Relaxed structures from a DFT study of these cases:
- Ti in place of one Ni atom in the top plane of the ferromagnetic Ni(111) surface
- Ti in place of one Ni atom 2.0 Å below the ferromagnetic Ni(111) surface
- Ti in place of one Ni atom 4.0 Å below the ferromagnetic Ni(111) surface

They can include metastable forms, forms that only their symmetry keeps from distorting, and reference structures, such as a clean host or a free molecule. Many lattices were held, and may come from another functional. Learned potentials proposed many of the starting structures, and made any amorphous part.

A slab (53 Ni and 1 Ti atoms, net moment 28.5 μB), relaxed in rev-vdW-DF2 with the first 18 atoms held:
54
Lattice="7.4071 0 0 -3.7035 6.4147 0 0 0 23.6" pbc="T T F"
Ni 0 1.425 5.5
Ni 2.469 1.425 5.5
Ni 4.938 1.425 5.5
Ni -1.234 3.564 5.5
Ni 1.234 3.564 5.5
Ni 3.703 3.564 5.5
Ni -2.469 5.702 5.5
Ni 0 5.702 5.5
Ni 2.469 5.702 5.5
Ni 1.234 0.713 7.516
Ni 3.704 0.713 7.516
Ni 6.172 0.713 7.516
Ni 0 2.851 7.516
Ni 2.469 2.851 7.516
Ni 4.938 2.851 7.516
Ni -1.234 4.989 7.516
Ni 1.234 4.989 7.516
Ni 3.704 4.989 7.516
Ni 0.001 0.001 9.533
Ni 2.469 0 9.533
Ni 4.937 0.001 9.533
Ni -1.235 2.138 9.538
Ni 1.234 2.137 9.533
Ni 3.704 2.136 9.533
Ni -2.467 4.277 9.533
Ni -0.002 4.277 9.533
Ni 2.469 4.276 9.519
Ni 1.238 3.566 11.536
Ni 3.7 3.566 11.536
Ni 2.469 5.698 11.536
Ni 0 1.426 11.563
Ni 2.469 1.424 11.558
Ni 4.938 1.426 11.563
Ni -1.234 3.563 11.563
Ni -2.468 5.703 11.558
Ni -0.001 5.703 11.558
Ni 1.232 0.715 13.588
Ni 3.707 0.715 13.587
Ni 6.172 0.716 13.59
Ni -0.003 2.85 13.59
Ni 4.941 2.849 13.59
Ni 2.469 2.858 13.556
Ni -1.234 4.986 13.588
Ni 1.24 4.986 13.556
Ni 3.698 4.986 13.556
Ni 2.47 0 15.592
Ni 1.249 2.134 15.576
Ni 3.69 2.134 15.576
Ni -2.472 4.29 15.576
Ni 0.004 4.29 15.576
Ni 2.469 4.276 15.557
Ni -3.693 6.405 15.576
Ni 1.224 6.405 15.576
Ti -1.234 2.137 15.689

A slab (53 Ni and 1 Ti atoms, net moment 28.4 μB), relaxed in rev-vdW-DF2 with the first 18 atoms held:
54
Lattice="7.4071 0 0 -3.7035 6.4147 0 0 0 23.6" pbc="T T F"
Ni 0 1.425 5.5
Ni 2.469 1.425 5.5
Ni 4.938 1.425 5.5
Ni -1.234 3.564 5.5
Ni 1.234 3.564 5.5
Ni 3.703 3.564 5.5
Ni -2.469 5.702 5.5
Ni 0 5.702 5.5
Ni 2.469 5.702 5.5
Ni 1.234 0.713 7.516
Ni 3.704 0.713 7.516
Ni 6.172 0.713 7.516
Ni 0 2.851 7.516
Ni 2.469 2.851 7.516
Ni 4.938 2.851 7.516
Ni -1.234 4.989 7.516
Ni 1.234 4.989 7.516
Ni 3.704 4.989 7.516
Ni 0 0 9.533
Ni 2.469 0 9.537
Ni 4.937 0 9.533
Ni -1.235 2.139 9.533
Ni 1.241 2.142 9.521
Ni 3.697 2.142 9.521
Ni -2.469 4.277 9.537
Ni 0 4.277 9.536
Ni 2.469 4.269 9.521
Ni 0.005 1.429 11.541
Ni 4.932 1.429 11.541
Ni 2.468 5.696 11.541
Ni 2.469 1.428 11.551
Ni -1.235 3.56 11.559
Ni 1.236 3.563 11.551
Ni 3.702 3.563 11.551
Ni -2.473 5.704 11.559
Ni 0.004 5.704 11.559
Ni 1.237 0.712 13.574
Ni 3.7 0.712 13.574
Ni 0 2.855 13.574
Ni 2.468 2.852 13.572
Ni 4.936 2.855 13.574
Ni -1.235 4.99 13.571
Ni 1.231 4.987 13.574
Ni 3.705 4.987 13.574
Ti 6.172 0.713 13.658
Ni 1.222 2.132 15.561
Ni 3.714 2.133 15.561
Ni -1.236 2.152 15.648
Ni -2.469 4.278 15.563
Ni -0.002 4.278 15.563
Ni 2.468 4.29 15.561
Ni -3.694 6.409 15.648
Ni -1.235 6.414 15.562
Ni 1.222 6.409 15.648

A slab (53 Ni and 1 Ti atoms, net moment 28.6 μB), relaxed in rev-vdW-DF2 with the first 18 atoms held:
54
Lattice="7.4071 0 0 -3.7035 6.4147 0 0 0 23.6" pbc="T T F"
Ni 0 1.425 5.5
Ni 2.469 1.425 5.5
Ni 4.938 1.425 5.5
Ni -1.234 3.564 5.5
Ni 1.234 3.564 5.5
Ni 3.703 3.564 5.5
Ni -2.469 5.702 5.5
Ni 0 5.702 5.5
Ni 2.469 5.702 5.5
Ni 1.234 0.713 7.516
Ni 3.704 0.713 7.516
Ni 6.172 0.713 7.516
Ni 0 2.851 7.516
Ni 2.469 2.851 7.516
Ni 4.938 2.851 7.516
Ni -1.234 4.989 7.516
Ni 1.234 4.989 7.516
Ni 3.704 4.989 7.516
Ni 2.472 0.002 9.548
Ni 7.404 0.002 9.548
Ni -1.226 2.143 9.525
Ni 1.234 2.139 9.54
Ni 3.695 2.143 9.525
Ni 0.001 4.276 9.539
Ni 2.468 4.276 9.54
Ni 4.938 4.273 9.548
Ni 1.234 6.405 9.525
Ni 0.007 1.424 11.569
Ni 2.461 1.424 11.569
Ti 4.938 1.425 11.583
Ni -1.233 3.572 11.569
Ni 1.234 3.564 11.56
Ni 3.701 3.571 11.569
Ni -2.469 5.702 11.573
Ni -0.006 5.696 11.569
Ni 2.474 5.696 11.569
Ni 1.234 0.708 13.603
Ni 3.688 0.704 13.62
Ni 6.187 0.704 13.621
Ni -0.005 2.849 13.581
Ni 2.472 2.849 13.581
Ni 4.937 2.869 13.62
Ni -1.24 4.992 13.603
Ni 1.234 4.994 13.581
Ni 3.707 4.992 13.603
Ni -1.233 2.14 15.598
Ni 1.234 2.139 15.581
Ni 3.7 2.14 15.598
Ni -2.47 4.288 15.628
Ni 0 4.276 15.581
Ni 2.467 4.276 15.581
Ni -3.694 6.409 15.628
Ni -1.246 6.409 15.628
Ni 1.233 6.412 15.598
